Relaxed surfaces of Mn3GaGe4 (P-4n2)

Miller indices refer to the conventional cell with roughly a = 5.8 Å, c = 14.0 Å. A slab's termination, or an adsorbate's site, needn't be the most stable one. Unless it was free, the lattice is the bulk crystal's, which may come from another functional.

A (103) slab (12 Ga, 48 Ge and 36 Mn atoms, net moment 0.2 μB), relaxed in r2SCAN with the first 40 atoms held:
96
Lattice="5.8943 0 0 0 22.6428 0 0 0 25.3246" pbc="T T F"
Ga 4.897 9.705 10.556
Ga 3.944 21.027 10.556
Ge 0.971 2.683 10.658
Ge 1.976 14.005 10.658
Ge 3.939 7.2 10.822
Ge 4.902 18.522 10.822
Ge 1.125 11.301 11.017
Ge 1.822 22.623 11.017
Ge 4.291 4.139 11.466
Ge 4.551 15.461 11.466
Ga 0.997 8.148 11.801
Ga 1.95 19.469 11.801
Mn 2.947 2.115 12.099
Mn 0 5.905 12.119
Mn 2.947 9.647 12.079
Mn 0 13.437 12.099
Mn 2.947 17.226 12.119
Mn 0 20.968 12.079
Ge 4.923 0.585 12.337
Ge 3.918 11.906 12.337
Mn 0 2.814 12.973
Mn 2.947 6.625 13.019
Mn 2.947 14.136 12.973
Mn 0 17.946 13.019
Ge 1.955 4.355 13.097
Mn 0 10.436 13.065
Ge 0.992 15.676 13.097
Mn 2.947 21.757 13.065
Ge 4.769 8.247 13.459
Ge 4.072 19.569 13.459
Ge 1.603 1.053 13.935
Ge 1.344 12.374 13.935
Ga 4.897 5.102 14.237
Ga 3.944 16.424 14.237
Ge 1.976 9.402 14.34
Ge 0.971 20.723 14.34
Ge 3.939 2.597 14.503
Ge 4.902 13.919 14.503
Ge 1.125 6.698 14.698
Ge 1.822 18.019 14.698
Ge 4.198 1.311 7.353
Ge 1.205 5.099 7.631
Ge 1.748 16.48 7.634
Ge 4.118 8.992 7.92
Ge 4.742 20.351 7.918
Ga 1.752 1.46 7.989
Ga 1.215 12.788 8.175
Mn 5.779 2.999 8.442
Mn 2.881 6.835 8.416
Mn 0.092 18.21 8.43
Mn 2.951 21.927 8.423
Ge 4.728 5.209 8.539
Mn 0.016 10.591 8.465
Mn 3.057 14.399 8.454
Ge 4.152 16.579 8.457
Mn 5.836 7.382 9.149
Mn 3.011 18.734 9.14
Mn 2.858 3.687 9.235
Ge 1.836 8.998 9.224
Mn 3.009 11.171 9.242
Mn 5.867 22.582 9.193
Mn 0.061 15.068 9.344
Ge 1.118 20.379 9.273
Ge 4.842 12.828 9.354
Ge 4.07 1.534 9.896
Ge 1.574 5.631 10.267
Ge 1.397 16.964 10.268
Ge 4.366 22.143 15.05
Ge 4.688 10.91 15.171
Ga 0.978 3.443 15.288
Ga 1.992 14.761 15.285
Mn 2.888 20.217 15.792
Mn 2.896 5.051 15.923
Mn 0.105 8.831 15.931
Mn 0.046 16.333 15.932
Ge 4.853 18.594 16.03
Mn 5.804 1.266 16.106
Ge 4.061 7.256 16.063
Mn 2.991 12.535 16.094
Mn 3.021 9.485 16.632
Mn 2.883 1.94 16.7
Mn 0.064 13.232 16.66
Mn 5.827 20.763 16.671
Ge 1.816 22.349 16.71
Mn 0.03 5.671 16.782
Mn 2.937 17.027 16.795
Ge 1.122 11.01 17.016
Ge 4.659 3.538 17.185
Ge 4.157 14.823 17.202
Ge 1.78 7.34 17.323
Ge 1.409 18.906 17.499
Ge 1.298 3.619 17.796
Ga 4.656 11.032 17.844
Ge 1.625 14.952 17.787
Ga 4.148 22.476 17.762
Ge 3.84 19.861 18.218

A (103) slab (12 Ga, 48 Ge and 36 Mn atoms, net moment 0.1 μB), relaxed in r2SCAN with the first 40 atoms held:
96
Lattice="5.8943 0 0 0 22.6428 0 0 0 25.1293" pbc="T T F"
Ga 4.897 5.102 10.36
Ga 3.944 16.424 10.36
Ge 1.976 9.402 10.463
Ge 0.971 20.723 10.463
Ge 3.939 2.597 10.626
Ge 4.902 13.919 10.626
Ge 1.125 6.698 10.822
Ge 1.822 18.019 10.822
Ge 4.551 10.858 11.271
Ge 4.291 22.179 11.271
Ga 0.997 3.545 11.606
Ga 1.95 14.866 11.606
Mn 0 1.302 11.923
Mn 2.947 5.044 11.884
Mn 0 8.833 11.904
Mn 2.947 12.623 11.923
Mn 0 16.365 11.884
Mn 2.947 20.155 11.904
Ge 3.918 7.303 12.141
Ge 4.923 18.624 12.141
Mn 2.947 2.022 12.824
Mn 2.947 9.533 12.778
Mn 0 13.343 12.824
Mn 0 20.854 12.778
Mn 0 5.833 12.87
Ge 0.992 11.073 12.902
Mn 2.947 17.154 12.87
Ge 1.955 22.394 12.902
Ge 4.769 3.644 13.264
Ge 4.072 14.965 13.264
Ge 1.344 7.771 13.739
Ge 1.603 19.093 13.739
Ga 4.897 0.499 14.042
Ga 3.944 11.82 14.042
Ge 1.976 4.799 14.144
Ge 0.971 16.12 14.144
Ge 4.902 9.315 14.308
Ge 3.939 20.637 14.308
Ge 1.125 2.095 14.503
Ge 1.822 13.416 14.503
Ge 1.209 0.56 7.421
Ge 1.738 11.881 7.421
Ge 4.094 4.437 7.732
Ge 4.747 15.759 7.732
Ga 1.216 8.199 7.939
Ga 1.731 19.521 7.939
Ge 4.692 0.65 8.231
Mn 2.87 2.279 8.24
Ge 4.15 11.972 8.231
Mn 0.077 13.601 8.24
Mn 0.02 6.006 8.278
Mn 3.049 9.803 8.253
Mn 2.927 17.327 8.278
Mn 5.792 21.124 8.253
Mn 5.82 2.803 8.927
Mn 3.021 14.124 8.927
Mn 3.003 6.595 9.036
Mn 5.838 17.917 9.036
Ge 1.828 4.419 9.075
Ge 4.849 8.236 9.092
Mn 0.057 10.47 9.149
Ge 1.119 15.741 9.075
Ge 3.993 19.558 9.092
Mn 2.89 21.791 9.149
Ge 1.536 1.036 10.057
Ge 1.412 12.358 10.057
Ge 4.388 6.201 14.78
Ge 4.454 17.522 14.78
Ga 1.972 10.175 15.098
Ga 0.975 21.496 15.098
Mn 0.049 4.338 15.594
Mn 2.898 15.66 15.594
Mn 2.902 0.445 15.699
Mn 0.045 11.766 15.699
Ge 3.961 2.712 15.8
Ge 4.88 14.034 15.8
Mn 3.066 8.027 15.902
Mn 5.775 19.349 15.902
Mn 3.003 4.873 16.509
Ge 1.15 6.494 16.45
Mn 5.838 16.194 16.509
Ge 1.797 17.816 16.45
Mn 0.002 1.193 16.602
Mn 0.069 8.734 16.554
Mn 2.945 12.514 16.602
Mn 2.878 20.055 16.554
Ge 4.151 10.327 16.983
Ge 4.69 21.649 16.983
Ge 1.487 3.068 17.359
Ge 1.46 14.389 17.359
Ga 4.719 6.567 17.485
Ga 4.122 17.888 17.485
Ge 1.625 10.49 17.601
Ge 1.322 21.811 17.601
Ge 4.968 3.937 18.007
Ge 3.874 15.258 18.007

A (110) slab (12 Ga, 48 Ge and 36 Mn atoms, net moment 2.5 μB), relaxed in r2SCAN with the first 32 atoms held:
96
Lattice="8.3358 0 0 0 14.1426 0 0 0 25.9605" pbc="T T F"
Ge 4.074 9.25 11.308
Ge 0.094 11.964 11.308
Ge 4.615 0.77 11.631
Ge 7.889 6.301 11.631
Mn 2.084 1.119 11.895
Ga 0.674 3.536 11.895
Ga 3.494 3.536 11.895
Mn 6.252 3.536 11.895
Mn 2.084 5.952 11.895
Mn 6.252 8.191 11.895
Mn 2.084 10.607 11.895
Mn 6.252 13.023 11.895
Ge 7.889 0.77 12.158
Ge 4.615 6.301 12.158
Ge 0.094 9.25 12.482
Ge 4.074 11.964 12.482
Ga 6.252 10.607 13.305
Ge 2.347 7.841 13.532
Ge 1.82 13.372 13.532
Ge 5.665 2.179 13.884
Ge 6.839 4.893 13.884
Mn 4.168 0 13.979
Mn 0 2.383 13.979
Mn 4.168 4.689 13.979
Mn 0 7.071 13.979
Mn 4.168 9.454 13.979
Mn 0 11.76 13.979
Ge 2.671 2.179 14.073
Ge 1.497 4.893 14.073
Ge 5.988 7.841 14.426
Ge 6.515 13.372 14.426
Ga 2.084 10.607 14.653
Ge 8.277 9.254 7.25
Ge 4.226 11.96 7.25
Ge 0.745 1.255 7.436
Ge 3.423 5.817 7.436
Mn 2.084 3.536 7.529
Ga 4.919 3.475 7.484
Ga 7.585 3.596 7.484
Mn 6.416 1.122 7.744
Mn 6.088 5.949 7.744
Mn 2.099 8.031 7.811
Mn 2.068 13.183 7.811
Mn 6.252 10.607 7.879
Ge 3.976 0.631 8.041
Ge 0.192 6.44 8.041
Ge 4.225 9.302 8.282
Ge 8.279 11.912 8.282
Ga 2.084 10.607 8.797
Ge 6.499 8.081 9.126
Ge 6.004 13.133 9.126
Mn 0.025 0.037 9.686
Ge 1.723 2.176 9.687
Ge 2.444 4.895 9.687
Mn 4.143 7.034 9.686
Mn 4.274 2.405 9.791
Mn 8.23 4.667 9.791
Ge 6.954 2.325 9.877
Ge 5.55 4.747 9.877
Mn 0.045 9.533 9.867
Mn 4.123 11.681 9.867
Ge 1.853 7.932 10.427
Ge 2.315 13.282 10.427
Ga 6.252 10.607 10.592
Ge 8.234 9.31 15.287
Ge 4.27 11.904 15.287
Ge 0.852 1.108 15.896
Ge 3.315 5.963 15.896
Mn 6.252 10.607 16.037
Mn 2.084 3.536 16.067
Ga 4.824 3.473 16.051
Ga 7.68 3.599 16.051
Mn 2.059 8.168 16.082
Mn 2.109 13.046 16.082
Mn 6.382 1.143 16.197
Mn 6.122 5.929 16.197
Ge 4.061 9.489 16.817
Ge 0.107 11.725 16.817
Ge 3.955 0.24 17.04
Ge 0.213 6.831 17.04
Ge 6.234 8.181 17.458
Ge 6.27 13.033 17.458
Mn 8.285 9.374 17.977
Mn 4.219 11.84 17.977
Mn 0.083 0.105 18.083
Mn 4.085 6.966 18.083
Ga 2.084 10.607 18.086
Ge 1.717 2.168 18.249
Ge 2.451 4.903 18.249
Mn 4.277 2.387 18.257
Mn 8.227 4.684 18.257
Ge 7.121 2.4 18.363
Ge 5.383 4.671 18.363
Ge 1.891 8.046 18.771
Ge 2.277 13.168 18.771
Ga 6.252 10.607 18.868

A (001) slab (8 Ga, 32 Ge and 24 Mn atoms, net moment 1.9 μB), relaxed in r2SCAN with the first 30 atoms held:
64
Lattice="8.3358 0 0 0 8.3358 0 0 0 28.4226" pbc="T T F"
Ge 0.447 1.82 11.446
Ge 3.721 2.347 11.446
Ge 4.615 5.988 11.446
Ge 7.889 6.515 11.446
Mn 6.252 2.084 11.795
Mn 2.084 6.252 11.795
Ge 2.671 0.094 12.854
Ge 1.497 4.074 12.854
Ge 6.839 4.262 12.854
Ge 5.665 8.241 12.854
Mn 0 0 13.058
Mn 4.168 4.168 13.058
Mn 2.084 2.084 14.211
Ga 4.842 2.084 14.211
Ga 7.662 2.084 14.211
Ga 0.674 6.252 14.211
Ga 3.494 6.252 14.211
Mn 6.252 6.252 14.211
Mn 4.168 0 15.364
Mn 0 4.168 15.364
Ge 1.497 0.094 15.568
Ge 2.671 4.074 15.568
Ge 5.665 4.262 15.568
Ge 6.839 8.241 15.568
Mn 6.252 2.084 16.628
Mn 2.084 6.252 16.628
Ge 3.721 1.82 16.977
Ge 0.447 2.347 16.977
Ge 7.889 5.988 16.977
Ge 4.615 6.515 16.977
Mn 6.252 2.084 7.29
Ga 6.632 4.619 7.37
Ga 5.872 7.885 7.37
Mn 8.316 0.082 8.271
Mn 4.187 4.086 8.271
Ge 0.222 5.868 8.446
Ge 3.946 6.636 8.446
Ge 4.17 1.476 8.47
Ge 8.333 2.692 8.47
Mn 2.084 2.084 9.581
Mn 6.252 6.252 9.574
Ge 2.294 4.624 9.814
Ge 1.874 7.88 9.814
Ge 6.524 0.444 9.966
Ge 5.979 3.724 9.966
Mn 8.334 4.197 10.598
Mn 4.17 8.307 10.598
Mn 0.002 0.029 17.825
Mn 4.166 4.139 17.825
Ge 1.812 4.611 18.457
Ge 2.356 7.892 18.457
Ge 6.042 0.456 18.608
Ge 6.462 3.712 18.608
Mn 2.084 2.084 18.849
Mn 6.252 6.252 18.842
Ge 8.114 1.7 19.977
Ge 4.39 2.468 19.977
Ge 4.165 5.644 19.953
Ge 0.002 6.86 19.953
Mn 0.019 4.25 20.152
Mn 4.149 8.253 20.152
Ga 1.704 0.451 21.052
Ga 2.464 3.717 21.052
Mn 2.084 6.252 21.132

A (102) slab (12 Ga, 48 Ge and 36 Mn atoms, net moment 1.8 μB), relaxed in r2SCAN with the first 48 atoms held:
96
Lattice="5.8943 0 0 0 18.4115 0 0 0 29.3836" pbc="T T F"
Ge 3.918 9.412 11.468
Ge 0.992 13.257 11.46
Mn 2.947 11.723 11.646
Ge 0.971 0.039 11.668
Ga 0.997 5.622 11.695
Mn 2.947 7.146 11.667
Ge 4.291 1.628 12.168
Ga 3.944 14.218 12.427
Mn 0 3.488 12.455
Mn 0 8.117 12.476
Ge 1.822 15.874 12.56
Ge 1.344 10.19 12.94
Mn 2.947 4.374 13.193
Ge 4.902 11.817 13.188
Mn 2.947 18.182 13.193
Ge 4.769 6.051 13.3
Ge 1.955 2.165 13.723
Ge 4.923 16.73 13.732
Mn 0 0.631 13.91
Ge 1.976 7.358 13.931
Mn 0 14.465 13.931
Ga 1.95 12.941 13.959
Ge 4.551 8.946 14.432
Ga 4.897 3.125 14.691
Mn 2.947 10.807 14.718
Mn 2.947 15.435 14.74
Ge 1.125 4.781 14.824
Ge 1.603 17.509 15.204
Ge 3.939 0.724 15.452
Mn 0 7.089 15.457
Mn 0 11.692 15.457
Ge 4.072 13.37 15.564
Ge 3.918 5.638 15.996
Ge 0.992 9.483 15.987
Ga 0.997 1.848 16.223
Mn 2.947 3.372 16.195
Mn 2.947 7.949 16.173
Ge 0.971 14.677 16.195
Ge 4.291 16.265 16.696
Mn 0 4.343 17.004
Ga 3.944 10.444 16.955
Mn 0 18.125 16.982
Ge 1.822 12.1 17.087
Ge 1.344 6.416 17.468
Mn 2.947 0.6 17.721
Ge 4.902 8.043 17.716
Mn 2.947 14.408 17.721
Ge 4.769 2.277 17.828
Ge 0.556 4.03 6.698
Ge 4.41 5.635 7.613
Ge 1.769 5.814 7.999
Mn 0.03 7.656 7.963
Ge 1.164 1.962 8.151
Mn 2.941 3.746 8.685
Mn 3.061 7.989 8.665
Ge 4.823 9.887 8.805
Mn 5.841 18.403 9.338
Ge 4.766 2.183 9.388
Mn 0 4.375 9.377
Ga 1.65 16.646 9.406
Ge 2.367 10.588 9.452
Ge 4.653 12.857 9.998
Mn 2.859 0.747 10.108
Ga 4.899 6.735 10.121
Ge 4.002 16.906 10.134
Mn 2.858 14.59 10.238
Ge 1.113 8.365 10.251
Ge 1.658 2.918 10.729
Mn 0.073 10.829 10.837
Mn 5.792 15.385 10.828
Ge 3.931 4.51 10.972
Ge 1.995 16.753 18.247
Ge 4.945 13.015 18.272
Ge 1.981 3.54 18.41
Mn 0.045 10.766 18.507
Mn 5.85 15.311 18.459
Ga 1.953 9.207 18.735
Ge 4.441 5.06 18.835
Ge 1.069 1.113 19.338
Mn 2.966 11.672 19.288
Ga 4.976 17.729 19.297
Mn 3.04 7.041 19.373
Ge 1.415 13.653 19.742
Mn 0.056 3.393 19.946
Mn 0.049 7.861 19.984
Ge 4.166 9.563 20.041
Ge 3.635 15.523 19.982
Ge 1.131 5.658 20.399
Mn 3.005 4.01 20.725
Mn 2.832 18.099 20.671
Ga 1.074 16.118 20.802
Ge 4.161 1.846 21.132
Ga 4.631 6.025 21.375
Mn 0.122 0.101 21.565
Ge 1.54 2.192 21.817
Ge 5.216 3.74 22.509
